Relaxed structures: Fd-3m TiW(110) [bcc (110)] on I41/amd HfSiO4(101)

2 cells of TiW(110) on 2 of HfSiO4(101), with [001] along [010]; the film is strained by +3.4% and −1.2% in the plane and −1.3% along its normal. The learned potential PET-MAD placed the film on the substrate, for up to three pairs of terminations. DFT then relaxed up to 6 Å on each side of the interface, with the rest of the substrate held and the rest of the film rigid, and the same atoms of each slab alone.

The strained slab of Fd-3m TiW(110) [bcc (110)] alone (24 Ti and 24 W atoms), relaxed in r2SCAN+rVV10:
48
Lattice="-3.8999 5.2712 0 -7.1246 -5.2712 0 0 0 25.6" pbc="T T F"
Ti -7.956 -3.681 7.279
Ti -4.393 -1.045 7.279
Ti -9 1.456 7.279
Ti -5.437 4.091 7.279
W -9.817 -1.164 7.462
W -7.137 -1.061 7.462
W -6.255 1.471 7.462
W -3.575 1.575 7.462
W -6.935 -5.059 9.473
Ti -8.88 -2.43 9.534
W -6.119 -2.436 9.473
W -3.373 -2.423 9.473
Ti -8.075 0.206 9.534
Ti -5.317 0.205 9.534
W -2.557 0.199 9.473
Ti -4.512 2.842 9.534
Ti -7.897 -3.759 11.698
Ti -5.157 -3.736 11.699
W -9.863 -1.1 11.723
W -7.09 -1.123 11.723
Ti -4.334 -1.123 11.698
Ti -1.595 -1.101 11.699
W -6.301 1.535 11.724
W -3.528 1.512 11.723
W -6.93 -5.065 13.902
Ti -8.879 -2.429 13.902
W -6.124 -2.429 13.902
W -3.367 -2.429 13.902
Ti -8.073 0.206 13.902
Ti -5.317 0.206 13.902
W -2.562 0.206 13.902
Ti -4.51 2.842 13.902
Ti -7.904 -3.748 16.101
Ti -5.15 -3.748 16.101
W -9.852 -1.118 16.145
W -7.104 -1.106 16.145
Ti -4.342 -1.112 16.101
Ti -1.588 -1.112 16.101
W -6.289 1.517 16.145
W -3.542 1.53 16.145
W -6.939 -5.052 18.178
W -6.12 -2.444 18.178
W -3.377 -2.417 18.178
W -2.558 0.192 18.178
Ti -8.096 0.235 18.345
Ti -4.533 2.87 18.345
Ti -8.86 -2.458 18.351
Ti -5.298 0.178 18.351
